Relaxed structures from a DFT study of a Si vacancy near the interface of SiO2 on Si0.75Ge0.25(001) strained to Si

They can include metastable forms and reference structures, such as a clean host or a free molecule. Learned potentials proposed many of the starting structures, and made any amorphous part.

A periodic cell (Ge20H6O69Si112, charge -4), relaxed in r2SCAN:
207
Lattice="10.8886 0 0 0 10.8886 0 0.5327 0.1803 30.2467" pbc="T T T"
O 3.008 8.189 0.084
O 8.383 2.813 0.35
Si 1.77 7.196 0.611
Si 1.448 1.218 0.713
Si 4.517 4.141 0.691
Si 4.123 9.267 0.671
Si 7.358 1.606 0.843
Si 9.537 3.804 1.036
Si 9.387 9.092 0.993
Si 7.872 7.271 1.279
Si 2.873 5.431 1.818
Si 5.745 8.14 2.014
Si 2.954 10.874 1.997
Si 5.787 2.818 2.125
Si 0.242 8.026 2.141
Si 0.152 2.479 2.166
Si 8.341 10.847 2.176
Si 8.821 5.495 2.574
Si 1.492 4.09 3.241
Si 4.216 1.491 3.319
Si 4.244 6.782 3.283
Si 1.54 9.538 3.335
Si 7.095 4.166 3.522
Si 6.856 9.599 3.498
Si 9.646 1.289 3.581
Ge 10.688 5.458 4.313
Si 8.379 8.165 4.574
Si 2.837 2.827 4.7
Si 2.877 8.167 4.664
Ge 5.435 0.065 4.789
Ge 5.563 5.475 4.792
Si 8.3 2.703 4.876
Ge 0.147 10.78 4.851
Ge 1.317 6.818 5.914
Ge 1.504 1.424 6.139
Si 9.655 4.121 6.118
Ge 6.977 6.961 6.117
Ge 6.871 1.386 6.222
Si 4.154 4.12 6.153
Si 4.124 9.507 6.161
Si 9.521 9.481 6.152
Si 2.717 5.476 7.427
Si 10.976 2.77 7.519
Si 8.272 5.463 7.477
Si 5.514 8.21 7.539
Si 10.931 8.163 7.463
Si 2.809 10.888 7.529
Si 5.493 2.786 7.554
Si 8.26 10.88 7.56
Si 4.085 6.859 8.832
Si 1.421 9.51 8.835
Si 4.146 1.394 8.875
Si 9.581 1.42 8.881
Si 1.469 4.088 8.871
Si 6.918 4.119 8.864
Si 9.612 6.809 8.86
Si 6.883 9.542 8.914
Si 2.826 2.75 10.246
Ge 5.471 5.446 10.216
Si 2.783 8.218 10.231
Si 8.255 8.161 10.208
Ge 10.918 10.858 10.24
Si 8.251 2.78 10.256
Ge 10.96 5.421 10.253
Ge 5.488 10.928 10.273
Ge 1.463 1.371 11.642
Si 9.538 9.476 11.636
Ge 6.863 1.451 11.707
Si 4.162 4.068 11.668
Si 9.599 4.079 11.68
Ge 1.475 6.817 11.672
Ge 6.895 6.835 11.655
Si 4.095 9.578 11.652
Si 10.961 2.721 13.006
Si 2.863 5.411 13.04
Si 10.866 8.122 12.986
Si 5.474 8.241 12.958
Si 8.18 10.813 12.968
Si 5.452 2.794 13.139
Si 8.258 5.428 13.054
Si 2.791 10.896 13.097
Si 9.553 1.283 14.232
Si 4.202 6.885 14.344
Si 1.361 9.43 14.296
Si 1.506 4.035 14.363
Si 6.812 9.52 14.391
Si 4.1 1.431 14.52
Si 6.914 4.125 14.472
Si 9.565 6.814 14.452
Si 10.816 10.726 15.551
Si 8.307 2.639 15.66
Ge 11.017 5.398 15.746
Si 2.745 8.155 15.671
Ge 5.696 5.722 15.805
Si 8.199 8.216 15.758
Si 2.957 2.969 15.898
Ge 5.496 10.91 15.862
O 0.99 0.829 16.337
Si 10.007 3.614 16.932
Si 4.132 4.596 17.043
Si 9.331 9.747 17.048
Si 7.221 1.152 17.105
Si 1.737 6.557 17.062
Si 3.9 9.592 17.087
Si 0.742 2.013 17.402
O 2.252 2.618 17.421
Ge 6.872 7.161 17.467
O 2.95 5.597 17.631
O 8.287 10.896 17.638
H 2.982 10.498 17.837
O 4.931 3.981 18.344
H 9.592 3.977 18.303
O 6.726 2 18.433
O 1.026 7.2 18.396
O 9.902 8.964 18.4
Si 5.295 8.537 18.593
O 11.162 1.288 18.788
Si 6.241 3.4 19.073
Si 10.556 7.664 19.114
O 7.474 4.46 19.164
O 9.522 6.405 19.19
Si 7.932 6.024 19.354
O 5.909 9.817 19.476
O 4.729 7.519 19.788
Si 10.873 1.249 20.353
O 5.775 3.106 20.592
O 10.983 8.127 20.62
O 9.283 1.177 20.725
O 0.65 10.77 20.941
O 4.617 0.765 21.027
O 0.612 2.579 21.004
O 7.71 6.305 20.975
Si 5.614 10.385 20.957
O 3.21 2.916 21.31
Si 4.552 7.657 21.387
Si 4.689 2.319 21.472
Si 10.89 9.423 21.569
O 7.002 10.887 21.601
O 1.586 4.945 21.654
Si 8.562 0.25 21.85
O 3.029 7.252 21.762
O 4.911 9.187 21.81
Si 1.745 3.328 21.858
O 9.317 9.707 21.869
O 5.508 6.673 22.241
Si 7.008 6.1 22.418
Si 2.309 6.059 22.577
O 6.961 4.541 22.891
O 5.215 2.494 22.999
O 0.772 9.149 22.957
O 8.734 0.97 23.28
O 1.49 2.862 23.384
O 3.433 5.245 23.408
O 1.27 6.673 23.642
O 7.729 6.936 23.612
Si 6.185 3.478 23.849
H 1.92 3.308 24.121
Si 0.658 8.076 24.156
O 10.009 7.819 24.502
O 7.203 2.552 24.693
Si 8.126 1.22 24.752
O 5.297 4.315 24.91
Si 3.912 5.136 24.943
Si 8.6 7.211 24.955
O 7.252 10.796 25.177
O 1.444 8.622 25.43
O 4.13 6.608 25.558
O 9.38 1.499 25.727
O 2.716 4.299 25.655
O 8.811 5.808 25.745
O 7.943 8.337 25.924
O 5.457 8.896 26.035
Si 6.931 9.576 26.215
H 2.811 10.607 26.165
O 0.819 2.677 26.505
Si 4.576 7.687 26.697
Si 2.123 9.414 26.674
Si 10.188 2.231 26.932
Si 2.087 3.574 26.976
O 9.392 3.618 27.249
Si 9.062 5.216 27.25
O 3.236 8.381 27.283
O 3.252 2.642 27.578
O 5.417 4.183 27.657
O 0.962 9.858 27.695
O 7.058 10.226 27.688
O 5.447 6.858 27.78
O 10.316 6.039 27.872
O 5.49 1.465 27.968
O 1.681 4.712 28.021
O 10.305 1.123 28.103
O 7.691 5.469 28.053
Si 4.703 2.846 28.279
Si 6.11 5.486 28.371
Si 6.292 0.288 28.781
Si 11.061 10.736 28.829
Si 0.633 5.602 28.899
O 1.475 6.836 29.49
O 10.035 9.771 29.609
O 5.269 10.23 29.583
O 7.352 1.055 29.706
O 1.248 0.421 29.855
O 4.578 3.144 29.851
O 10.844 4.664 29.994
O 5.865 5.4 29.956
H 2.518 2.497 30.144
H 8.282 6.807 30.178

A periodic cell (Ge20H6O69Si112, charge -3, net moment 1 μB), relaxed in r2SCAN:
207
Lattice="10.8886 0 0 0 10.8886 0 0.5327 0.1803 30.2467" pbc="T T T"
O 2.99 8.176 0.094
O 8.368 2.785 0.343
Si 1.761 7.17 0.608
Si 1.434 1.207 0.709
Si 4.512 4.123 0.674
Si 4.108 9.258 0.662
Si 7.344 1.579 0.835
Si 9.517 3.783 1.017
Si 9.379 9.067 1.005
Si 7.847 7.255 1.266
Si 2.869 5.41 1.808
Si 5.731 8.132 2.01
Si 2.939 10.864 1.994
Si 5.771 2.796 2.113
Si 0.139 2.473 2.159
Si 0.243 7.998 2.158
Si 8.332 10.832 2.178
Si 8.773 5.463 2.547
Si 1.47 4.093 3.233
Si 4.196 1.483 3.318
Si 4.231 6.77 3.276
Si 1.53 9.529 3.337
Si 7.067 4.144 3.516
Si 6.839 9.591 3.496
Si 9.635 1.282 3.575
Ge 10.673 5.515 4.251
Si 8.36 8.166 4.587
Si 2.816 2.827 4.697
Si 2.873 8.162 4.665
Ge 5.427 0.069 4.788
Ge 5.549 5.466 4.786
Ge 0.135 10.775 4.846
Si 8.298 2.704 4.874
Ge 1.308 6.816 5.905
Ge 1.487 1.418 6.131
Si 4.14 4.117 6.148
Si 9.66 4.146 6.083
Ge 6.958 6.948 6.11
Ge 6.867 1.387 6.216
Si 4.12 9.507 6.156
Si 9.511 9.481 6.153
Si 2.709 5.479 7.423
Si 5.489 2.786 7.547
Si 10.966 2.78 7.499
Si 8.267 5.462 7.465
Si 5.51 8.207 7.533
Si 10.929 8.163 7.458
Si 2.799 10.891 7.522
Si 8.253 10.886 7.559
Si 9.605 6.808 8.85
Si 4.081 6.857 8.831
Si 1.409 9.517 8.835
Si 4.138 1.396 8.867
Si 9.577 1.427 8.876
Si 1.459 4.09 8.861
Si 6.909 4.124 8.859
Si 6.876 9.542 8.908
Si 2.822 2.756 10.242
Ge 10.95 5.421 10.245
Ge 5.474 5.457 10.218
Si 2.775 8.222 10.234
Si 8.252 8.164 10.206
Ge 10.919 10.874 10.24
Si 8.242 2.784 10.26
Ge 5.479 10.928 10.265
Ge 1.464 1.378 11.641
Si 9.539 9.486 11.627
Ge 6.85 1.445 11.694
Si 4.161 4.078 11.662
Si 9.596 4.084 11.679
Ge 1.461 6.813 11.659
Ge 6.895 6.838 11.654
Si 4.094 9.58 11.651
Si 10.966 2.726 13.01
Si 2.858 5.43 13.037
Si 10.871 8.125 12.984
Si 5.481 8.246 12.961
Si 8.174 10.826 12.965
Si 5.46 2.797 13.135
Si 8.258 5.437 13.059
Si 2.791 10.907 13.099
Si 9.552 1.291 14.232
Si 4.204 6.894 14.345
Si 1.361 9.438 14.297
Si 1.501 4.051 14.366
Si 6.812 9.529 14.395
Si 4.107 1.431 14.526
Si 6.914 4.134 14.474
Si 9.57 6.816 14.457
Si 10.822 10.741 15.557
Si 8.308 2.65 15.668
Si 2.747 8.165 15.676
Ge 11.022 5.411 15.759
Ge 5.7 5.734 15.81
Si 8.199 8.221 15.768
Si 2.958 2.978 15.904
Ge 5.504 10.918 15.871
O 0.996 0.851 16.326
Si 10.01 3.624 16.939
Si 4.137 4.603 17.048
Si 7.227 1.161 17.115
Si 1.744 6.569 17.071
Si 3.904 9.601 17.091
Si 9.338 9.754 17.057
Si 0.742 2.019 17.412
O 2.251 2.63 17.42
Ge 6.875 7.166 17.474
O 2.956 5.605 17.63
O 8.296 10.906 17.637
H 2.983 10.513 17.828
O 4.938 3.984 18.339
H 9.594 3.99 18.308
O 6.727 2.005 18.436
O 1.031 7.209 18.4
O 9.911 8.968 18.399
Si 5.297 8.544 18.6
O 11.154 1.277 18.78
Si 6.243 3.405 19.08
Si 10.561 7.67 19.124
O 7.478 4.464 19.151
O 9.525 6.412 19.186
Si 7.939 6.023 19.361
O 5.914 9.824 19.47
O 4.731 7.521 19.783
Si 10.872 1.25 20.354
O 5.774 3.116 20.593
O 10.987 8.131 20.624
O 9.283 1.182 20.726
O 0.65 10.773 20.941
O 4.617 0.772 21.009
O 0.617 2.588 20.977
O 7.708 6.299 20.974
Si 5.614 10.392 20.954
O 3.21 2.924 21.303
Si 4.55 7.659 21.386
Si 4.686 2.323 21.47
O 1.583 4.951 21.646
Si 10.89 9.428 21.576
O 7.001 10.894 21.596
Si 1.743 3.334 21.847
O 3.028 7.252 21.754
O 4.909 9.192 21.799
Si 8.56 0.253 21.851
O 9.314 9.708 21.86
O 5.508 6.676 22.235
Si 7.004 6.094 22.422
Si 2.307 6.06 22.573
O 6.951 4.537 22.892
O 5.212 2.486 22.996
O 0.765 9.153 22.964
O 8.732 0.964 23.284
O 1.477 2.858 23.367
O 3.428 5.241 23.403
O 1.272 6.677 23.638
O 7.731 6.93 23.608
Si 6.179 3.47 23.851
H 1.9 3.302 24.111
Si 0.655 8.075 24.16
O 10.009 7.811 24.508
O 7.196 2.543 24.694
Si 8.117 1.21 24.755
O 5.284 4.302 24.91
Si 3.899 5.125 24.94
Si 8.599 7.2 24.955
O 7.243 10.785 25.176
O 1.442 8.621 25.433
O 2.699 4.288 25.648
O 4.117 6.594 25.56
O 9.368 1.484 25.736
O 8.805 5.793 25.741
O 7.936 8.322 25.923
O 5.448 8.88 26.028
Si 6.921 9.559 26.208
H 2.803 10.605 26.193
O 0.81 2.657 26.512
Si 4.567 7.674 26.695
Si 2.118 9.404 26.684
Si 10.178 2.213 26.937
Si 2.079 3.559 26.97
Si 9.056 5.201 27.244
O 9.386 3.603 27.257
O 3.231 8.368 27.29
O 3.248 2.629 27.569
O 5.417 4.17 27.653
O 0.952 9.832 27.71
O 7.044 10.202 27.686
O 5.44 6.846 27.78
O 10.311 6.026 27.867
O 5.487 1.452 27.96
O 1.677 4.693 28.024
O 10.292 1.101 28.111
O 7.689 5.459 28.055
Si 4.699 2.833 28.265
Si 6.107 5.475 28.363
Si 6.278 0.269 28.769
Si 11.049 10.715 28.833
Si 0.625 5.585 28.891
O 1.459 6.819 29.496
O 10.033 9.748 29.629
O 5.247 10.221 29.577
O 7.337 1.022 29.707
O 4.57 3.127 29.841
O 1.234 0.403 29.864
O 10.83 4.652 29.99
O 5.86 5.386 29.952
H 2.511 2.484 30.142
H 8.264 6.814 30.155

A periodic cell (Ge20H6O69Si112, charge -1, net moment 1 μB), relaxed in r2SCAN:
207
Lattice="10.8886 0 0 0 10.8886 0 0.5327 0.1803 30.2467" pbc="T T T"
O 2.615 8.347 0.15
O 8.355 2.725 0.28
Si 1.259 7.479 0.605
Si 9.509 8.875 0.645
Si 4.329 4.23 0.676
Si 3.863 9.337 0.65
Si 1.316 1.195 0.779
Si 7.32 1.526 0.763
Si 7.583 7.338 0.755
Si 9.487 3.794 0.857
Si 2.67 5.591 1.871
Si 5.622 8.183 1.863
Si 5.678 2.769 2.048
Si 8.457 5.564 2.047
Si 8.489 10.736 2.015
Si 2.734 10.781 2.117
Si 0.103 2.612 2.179
Si 4.225 6.802 3.247
Si 4.191 1.373 3.31
Si 1.519 4.104 3.337
Si 1.319 9.212 3.313
Si 6.925 9.538 3.327
Si 7.053 4.139 3.38
Si 9.874 6.983 3.38
Si 9.67 1.243 3.497
Si 2.894 2.755 4.708
Ge 5.562 5.431 4.711
Si 2.905 8.167 4.687
Si 8.326 8.185 4.7
Ge 5.559 10.897 4.729
Si 8.352 2.726 4.763
Ge 0.153 5.449 4.768
Ge 0.172 10.728 4.788
Ge 1.532 1.35 6.113
Si 4.222 4.069 6.144
Ge 6.966 6.83 6.125
Si 4.208 9.5 6.126
Ge 6.961 1.386 6.153
Si 9.689 4.055 6.163
Ge 1.593 6.804 6.156
Si 9.623 9.478 6.192
Si 0.153 2.701 7.53
Si 5.581 2.741 7.53
Si 8.324 5.419 7.506
Si 0.144 8.142 7.519
Si 5.574 8.183 7.521
Si 2.882 10.867 7.513
Si 8.314 10.878 7.55
Si 2.908 5.418 7.559
Si 4.212 1.373 8.861
Si 9.662 1.367 8.909
Si 1.539 4.036 8.887
Si 6.974 4.072 8.889
Si 4.235 6.822 8.91
Si 9.678 6.78 8.869
Si 1.508 9.506 8.871
Si 6.943 9.519 8.894
Si 8.324 8.148 10.216
Si 2.907 2.721 10.27
Si 8.323 2.74 10.288
Ge 5.6 5.428 10.287
Ge 11.026 5.385 10.258
Si 2.871 8.191 10.269
Ge 5.545 10.897 10.262
Ge 11.022 10.85 10.283
Si 9.621 9.465 11.638
Ge 1.554 1.357 11.678
Ge 6.911 1.406 11.696
Si 4.24 4.06 11.689
Si 9.677 4.056 11.702
Ge 1.531 6.78 11.665
Ge 7.001 6.821 11.695
Si 4.183 9.559 11.679
Si 11.059 2.708 13.045
Si 10.955 8.093 13.004
Si 5.574 8.227 12.993
Si 8.245 10.814 12.981
Si 2.929 5.423 13.064
Si 8.356 5.423 13.098
Si 2.876 10.893 13.137
Si 5.555 2.774 13.158
Si 9.624 1.28 14.249
Si 1.433 9.422 14.316
Si 1.571 4.05 14.408
Si 4.282 6.88 14.37
Si 6.896 9.521 14.425
Si 6.993 4.127 14.502
Si 9.662 6.794 14.501
Si 4.2 1.414 14.56
Si 10.909 10.743 15.588
Si 8.389 2.643 15.701
Si 2.815 8.149 15.702
Ge 11.106 5.405 15.819
Ge 5.781 5.733 15.842
Si 8.28 8.21 15.808
Si 3.038 2.967 15.946
Ge 5.597 10.914 15.903
O 1.08 0.874 16.317
Si 10.088 3.612 16.983
Si 4.219 4.597 17.082
Si 1.825 6.568 17.129
Si 3.966 9.612 17.085
Si 9.427 9.749 17.095
Si 7.314 1.159 17.155
O 2.33 2.618 17.45
Si 0.821 2.002 17.451
Ge 6.939 7.179 17.508
O 3.04 5.599 17.659
O 8.383 10.901 17.66
H 3.039 10.537 17.794
H 9.653 3.981 18.343
O 5.03 3.976 18.354
O 10.007 8.965 18.421
O 6.822 2.012 18.461
O 1.113 7.205 18.45
Si 5.335 8.569 18.61
O 0.33 1.219 18.782
Si 6.331 3.409 19.115
O 7.556 4.481 19.17
O 9.594 6.42 19.206
Si 10.64 7.672 19.175
Si 8.01 6.038 19.392
O 5.926 9.864 19.459
O 4.734 7.548 19.76
Si 10.919 1.248 20.365
O 5.85 3.118 20.615
O 9.325 1.19 20.714
O 11.043 8.145 20.67
O 0.663 2.615 20.918
O 4.633 0.81 21.017
O 7.742 6.352 20.98
Si 5.624 10.426 20.953
O 0.691 10.787 20.99
O 3.253 2.999 21.233
Si 4.541 7.687 21.367
Si 4.708 2.365 21.468
O 1.576 4.983 21.647
Si 10.917 9.446 21.622
O 7.023 10.914 21.571
O 3.018 7.286 21.73
Si 8.581 0.268 21.835
Si 1.78 3.364 21.805
O 4.912 9.217 21.778
O 9.332 9.722 21.851
O 5.501 6.689 22.187
Si 7.001 6.142 22.415
Si 2.315 6.092 22.567
O 6.976 4.582 22.873
O 5.197 2.554 23.002
O 0.749 9.173 23.03
O 8.729 0.982 23.267
O 1.54 2.832 23.308
O 3.461 5.268 23.359
O 7.667 7.011 23.608
O 1.321 6.708 23.673
Si 6.193 3.528 23.837
H 1.977 3.249 24.059
Si 0.631 8.069 24.204
O 9.987 7.737 24.499
Si 8.088 1.233 24.724
O 7.205 2.589 24.67
O 5.326 4.383 24.903
Si 3.904 5.14 24.901
Si 8.538 7.246 24.957
O 7.179 10.834 25.146
O 1.319 8.625 25.534
O 2.729 4.227 25.554
O 4.026 6.599 25.565
O 9.328 1.466 25.728
O 8.643 5.833 25.754
O 7.938 8.411 25.92
O 5.422 8.854 25.898
H 2.841 10.6 25.949
Si 6.85 9.598 26.155
O 0.717 2.762 26.418
Si 4.53 7.706 26.64
Si 2.15 9.495 26.62
Si 10.12 2.271 26.882
Si 1.995 3.64 26.876
O 9.281 3.623 27.208
Si 8.903 5.204 27.23
O 3.246 8.467 27.265
O 3.058 2.685 27.623
O 6.828 10.234 27.647
O 5.207 4.237 27.668
O 1.148 10.105 27.725
O 1.599 4.896 27.799
O 5.396 6.909 27.757
O 10.116 6.048 27.908
O 5.331 1.536 28.031
O 10.297 1.216 28.1
O 7.542 5.369 28.07
Si 4.511 2.903 28.299
Si 5.968 5.511 28.356
Si 6.102 0.292 28.754
Si 0.528 5.611 28.786
Si 11.024 10.809 28.776
O 9.979 9.693 29.327
O 1.264 6.864 29.478
H 7.832 7.23 29.575
O 5.035 10.281 29.576
O 7.233 0.957 29.689
O 10.914 4.493 29.831
O 4.36 3.24 29.871
O 5.708 5.461 29.957
O 0.915 0.39 30.099
H 2.517 2.251 30.068

A periodic cell (Ge20H6O69Si112, charge -1, net moment 1 μB), relaxed in r2SCAN:
207
Lattice="10.8886 0 0 0 10.8886 0 0.5327 0.1803 30.2467" pbc="T T T"
O 2.948 8.192 0.113
O 8.346 2.811 0.358
Si 4.49 4.123 0.645
Si 1.731 7.166 0.602
Si 4.079 9.276 0.634
Si 1.402 1.234 0.688
Si 7.325 1.589 0.811
Si 9.36 9.064 0.94
Si 9.499 3.809 1.012
Si 7.809 7.248 1.195
Si 2.852 5.409 1.793
Si 5.702 8.107 1.961
Si 2.926 10.893 1.971
Si 5.747 2.793 2.092
Si 0.221 8.041 2.147
Si 8.348 10.839 2.134
Si 0.124 2.5 2.159
Si 8.713 5.473 2.554
Si 1.465 4.102 3.231
Si 4.198 1.472 3.307
Si 4.214 6.76 3.256
Si 1.533 9.549 3.315
Si 6.827 9.591 3.405
Si 7.038 4.122 3.508
Si 9.629 1.281 3.559
Ge 10.657 5.531 4.259
Si 2.862 8.159 4.641
Si 2.813 2.815 4.695
Ge 5.439 0.047 4.78
Ge 5.513 5.438 4.763
Si 8.219 8.272 4.764
Ge 0.148 10.791 4.822
Si 8.291 2.697 4.861
Ge 1.315 6.807 5.899
Ge 1.489 1.412 6.13
Si 9.659 4.132 6.073
Ge 6.905 6.861 6.145
Si 4.116 9.49 6.135
Ge 6.872 1.374 6.203
Si 4.132 4.097 6.152
Si 9.583 9.509 6.19
Si 2.709 5.469 7.422
Si 5.493 2.767 7.541
Si 10.968 2.771 7.495
Si 8.277 5.428 7.478
Si 10.958 8.139 7.476
Si 5.494 8.2 7.534
Si 2.805 10.882 7.512
Si 8.249 10.887 7.563
Si 4.084 6.834 8.836
Si 1.423 9.512 8.844
Si 4.141 1.382 8.861
Si 9.59 1.414 8.881
Si 1.461 4.078 8.858
Si 6.905 4.101 8.867
Si 9.607 6.793 8.851
Si 6.878 9.524 8.899
Si 2.829 2.748 10.244
Ge 5.485 5.449 10.227
Ge 10.953 5.406 10.246
Si 2.786 8.209 10.247
Si 8.255 8.151 10.21
Ge 10.938 10.871 10.248
Si 8.247 2.767 10.273
Ge 5.482 10.912 10.259
Ge 1.477 1.372 11.648
Si 9.55 9.482 11.622
Ge 6.847 1.423 11.686
Si 4.168 4.073 11.667
Si 9.604 4.074 11.688
Ge 1.458 6.797 11.652
Ge 6.904 6.826 11.659
Si 4.111 9.567 11.66
Si 10.986 2.718 13.026
Si 2.862 5.438 13.046
Si 10.887 8.113 12.99
Si 5.503 8.236 12.976
Si 8.177 10.826 12.972
Si 5.485 2.786 13.141
Si 8.27 5.435 13.072
Si 2.804 10.908 13.11
Si 9.559 1.289 14.24
Si 1.371 9.435 14.303
Si 1.505 4.058 14.383
Si 4.218 6.888 14.358
Si 6.826 9.527 14.411
Si 4.131 1.419 14.541
Si 6.925 4.134 14.487
Si 9.588 6.806 14.473
Si 10.847 10.751 15.578
Si 8.321 2.651 15.689
Si 2.76 8.164 15.692
Ge 11.037 5.414 15.789
Ge 5.719 5.738 15.83
Si 8.216 8.217 15.792
Si 2.975 2.977 15.923
Ge 5.526 10.916 15.893
O 1.02 0.878 16.31
Si 10.026 3.623 16.962
Si 7.246 1.162 17.14
Si 4.157 4.601 17.068
Si 1.762 6.573 17.1
Si 3.917 9.605 17.101
Si 9.362 9.753 17.081
Si 0.761 2.015 17.433
O 2.268 2.633 17.428
Ge 6.892 7.17 17.495
O 2.974 5.604 17.636
O 8.319 10.907 17.643
H 2.987 10.527 17.812
O 4.961 3.977 18.344
H 9.602 3.993 18.325
O 6.746 2.006 18.449
O 1.05 7.212 18.42
O 9.937 8.965 18.408
Si 5.305 8.553 18.617
O 11.165 1.244 18.772
Si 6.262 3.405 19.103
O 7.494 4.468 19.145
O 9.542 6.414 19.188
Si 10.581 7.671 19.154
Si 7.961 6.02 19.383
O 5.919 9.837 19.466
O 4.734 7.522 19.777
Si 10.888 1.242 20.357
O 5.791 3.121 20.609
O 10.997 8.136 20.647
O 9.298 1.178 20.721
O 0.637 2.594 20.937
O 4.63 0.779 21.009
O 7.716 6.301 20.981
Si 5.624 10.398 20.961
O 0.671 10.772 20.95
O 3.223 2.933 21.293
Si 4.548 7.66 21.386
Si 4.693 2.327 21.482
O 1.588 4.956 21.628
Si 10.907 9.437 21.602
O 7.017 10.89 21.589
O 3.025 7.257 21.745
Si 1.75 3.34 21.83
O 4.916 9.192 21.791
Si 8.572 0.26 21.857
O 9.333 9.72 21.882
O 5.505 6.668 22.221
Si 6.999 6.095 22.429
Si 2.307 6.062 22.565
O 6.952 4.539 22.898
O 5.214 2.488 23.007
O 0.785 9.159 22.986
O 8.729 0.991 23.28
O 1.469 2.855 23.343
O 3.429 5.242 23.394
O 1.275 6.672 23.635
O 7.711 6.943 23.612
Si 6.178 3.477 23.861
H 1.888 3.292 24.091
Si 0.654 8.064 24.167
O 10.003 7.798 24.489
O 7.194 2.555 24.711
Si 8.112 1.22 24.752
O 5.279 4.311 24.916
Si 3.895 5.135 24.932
Si 8.592 7.205 24.949
O 7.242 10.791 25.165
O 1.417 8.588 25.465
O 2.692 4.309 25.65
O 4.111 6.605 25.553
O 9.36 1.479 25.744
O 8.786 5.796 25.738
O 7.946 8.33 25.926
O 5.452 8.884 26.015
H 2.8 10.598 26.133
Si 6.924 9.564 26.191
O 0.797 2.673 26.499
Si 4.567 7.684 26.681
Si 2.125 9.409 26.666
Si 10.171 2.223 26.928
Si 2.065 3.572 26.956
Si 9.037 5.203 27.235
O 9.377 3.608 27.265
O 3.243 8.389 27.293
O 3.226 2.633 27.565
O 5.398 4.175 27.654
O 0.99 9.871 27.718
O 7.038 10.207 27.677
O 5.432 6.856 27.779
O 10.288 6.032 27.87
O 5.472 1.458 27.954
O 1.661 4.692 28.034
O 10.299 1.126 28.12
O 7.677 5.456 28.063
Si 4.678 2.837 28.249
Si 6.093 5.482 28.349
Si 6.267 0.273 28.743
Si 11.042 10.725 28.815
Si 0.607 5.593 28.876
O 1.433 6.831 29.497
O 10.012 9.73 29.577
O 5.235 10.227 29.565
O 7.323 1.024 29.698
O 4.545 3.121 29.834
O 1.165 0.379 29.933
O 5.841 5.392 29.946
O 10.818 4.684 30.009
H 2.459 2.487 30.08
H 8.26 6.764 30.109
